Relaxed structures from a DFT study of these cases:
- Al in place of one Rh atom in the top plane of the Rh(111) surface
- Al in place of one Rh atom 2.2 Å below the Rh(111) surface
- Al in place of one Rh atom 4.3 Å below the Rh(111) surface

They can include metastable forms, forms that only their symmetry keeps from distorting, and reference structures, such as a clean host or a free molecule. Many lattices were held, and may come from another functional. Learned potentials proposed many of the starting structures, and made any amorphous part.

A slab (1 Al and 53 Rh atoms), relaxed in rev-vdW-DF2 with the first 18 atoms held:
54
Lattice="8.0755 0 0 -4.0377 6.9936 0 0 0 24.5" pbc="T T F"
Rh 1.346 0.777 5.5
Rh 4.038 0.777 5.5
Rh 6.73 0.777 5.5
Rh 0 3.108 5.5
Rh 2.692 3.108 5.5
Rh 5.384 3.108 5.5
Rh -1.346 5.439 5.5
Rh 1.346 5.439 5.5
Rh 4.038 5.439 5.5
Rh 0 0 7.698
Rh 2.692 0 7.698
Rh 5.384 0 7.698
Rh -1.346 2.331 7.698
Rh 1.346 2.331 7.698
Rh 4.038 2.331 7.698
Rh -2.692 4.662 7.698
Rh 0 4.662 7.698
Rh 2.692 4.662 7.698
Rh 0.003 1.555 9.875
Rh 2.689 1.555 9.875
Rh 5.384 1.554 9.884
Rh -1.343 3.887 9.875
Rh 1.346 3.885 9.875
Rh 4.035 3.887 9.875
Rh -2.692 6.216 9.885
Rh -0.001 6.213 9.875
Rh 2.693 6.213 9.875
Rh 1.346 0.78 12.09
Rh 4.043 0.78 12.07
Rh 6.725 0.78 12.07
Rh -0.005 3.105 12.089
Rh 2.698 3.105 12.089
Rh 5.384 3.102 12.07
Rh -1.343 5.437 12.09
Rh 1.346 5.445 12.089
Rh 4.035 5.438 12.089
Rh 5.384 0.008 14.272
Rh 1.347 2.33 14.277
Rh 4.046 2.327 14.272
Rh 6.723 2.327 14.272
Rh -2.691 4.672 14.271
Rh -0.001 4.663 14.277
Rh 2.694 4.663 14.277
Rh -4.029 6.989 14.271
Rh -1.354 6.988 14.271
Rh 0.011 1.552 16.433
Rh 2.681 1.552 16.434
Rh 5.383 1.554 16.425
Rh -1.343 3.896 16.434
Rh 1.346 3.885 16.442
Rh 4.034 3.896 16.434
Rh -0.007 6.208 16.434
Rh 2.7 6.208 16.434
Al -2.691 6.217 16.466

A slab (1 Al and 53 Rh atoms), relaxed in rev-vdW-DF2 with the first 18 atoms held:
54
Lattice="8.0755 0 0 -4.0377 6.9936 0 0 0 24.5" pbc="T T F"
Rh 1.346 0.777 5.5
Rh 4.038 0.777 5.5
Rh 6.73 0.777 5.5
Rh 0 3.108 5.5
Rh 2.692 3.108 5.5
Rh 5.384 3.108 5.5
Rh -1.346 5.439 5.5
Rh 1.346 5.439 5.5
Rh 4.038 5.439 5.5
Rh 0 0 7.698
Rh 2.692 0 7.698
Rh 5.384 0 7.698
Rh -1.346 2.331 7.698
Rh 1.346 2.331 7.698
Rh 4.038 2.331 7.698
Rh -2.692 4.662 7.698
Rh 0 4.662 7.698
Rh 2.692 4.662 7.698
Rh 0 1.556 9.878
Rh 2.692 1.555 9.876
Rh 5.383 1.555 9.876
Rh -1.344 3.886 9.869
Rh 1.344 3.886 9.869
Rh 4.038 3.884 9.876
Rh -2.691 6.216 9.878
Rh 0 6.215 9.869
Rh 2.691 6.216 9.878
Rh 1.351 0.78 12.089
Rh 4.038 0.78 12.085
Rh 6.724 0.78 12.089
Rh 0 3.11 12.09
Rh 2.695 3.107 12.085
Rh 5.381 3.107 12.085
Rh -1.344 5.438 12.09
Rh 1.344 5.438 12.09
Rh 4.038 5.433 12.089
Rh 0 0 14.27
Rh 2.703 0.019 14.268
Rh 5.372 0.019 14.268
Rh 1.368 2.331 14.268
Al 4.038 2.331 14.287
Rh 6.707 2.331 14.268
Rh 2.702 4.643 14.268
Rh 5.372 4.643 14.268
Rh 0 4.662 14.258
Rh 0 1.552 16.407
Rh 2.712 1.566 16.412
Rh 5.363 1.566 16.412
Rh -1.347 3.885 16.411
Rh 1.347 3.885 16.411
Rh 4.038 3.862 16.412
Rh -2.693 6.217 16.407
Rh 0 6.217 16.411
Rh 2.693 6.217 16.407

A slab (1 Al and 53 Rh atoms), relaxed in rev-vdW-DF2 with the first 18 atoms held:
54
Lattice="8.0755 0 0 -4.0377 6.9936 0 0 0 24.5" pbc="T T F"
Rh 1.346 0.777 5.5
Rh 4.038 0.777 5.5
Rh 6.73 0.777 5.5
Rh 0 3.108 5.5
Rh 2.692 3.108 5.5
Rh 5.384 3.108 5.5
Rh -1.346 5.439 5.5
Rh 1.346 5.439 5.5
Rh 4.038 5.439 5.5
Rh 0 0 7.698
Rh 2.692 0 7.698
Rh 5.384 0 7.698
Rh -1.346 2.331 7.698
Rh 1.346 2.331 7.698
Rh 4.038 2.331 7.698
Rh -2.692 4.662 7.698
Rh 0 4.662 7.698
Rh 2.692 4.662 7.698
Rh -0.004 1.552 9.882
Rh 2.692 1.553 9.882
Rh 5.388 1.552 9.882
Rh -1.346 3.888 9.875
Rh 1.345 3.886 9.882
Rh 4.039 3.886 9.882
Rh -2.69 6.215 9.875
Rh -0.002 6.215 9.875
Rh 2.692 6.221 9.882
Rh 1.356 0.762 12.089
Rh 4.028 0.762 12.089
Rh 6.73 0.777 12.09
Rh -0.008 3.125 12.089
Rh 2.692 3.108 12.09
Rh 5.392 3.125 12.089
Al -1.346 5.44 12.078
Rh 1.328 5.439 12.089
Rh 4.056 5.439 12.089
Rh -1.346 2.335 14.262
Rh 1.349 2.333 14.265
Rh 4.034 2.333 14.265
Rh -2.679 4.67 14.287
Rh -0.013 4.67 14.287
Rh 2.692 4.659 14.265
Rh -4.035 6.992 14.262
Rh -1.346 6.979 14.287
Rh 1.343 6.992 14.262
Rh 0.002 1.555 16.417
Rh 2.692 1.574 16.442
Rh 5.381 1.555 16.417
Rh -1.346 3.884 16.439
Rh 1.363 3.876 16.442
Rh 4.021 3.876 16.442
Rh -2.693 6.217 16.439
Rh 0.001 6.217 16.439
Rh 2.692 6.214 16.417
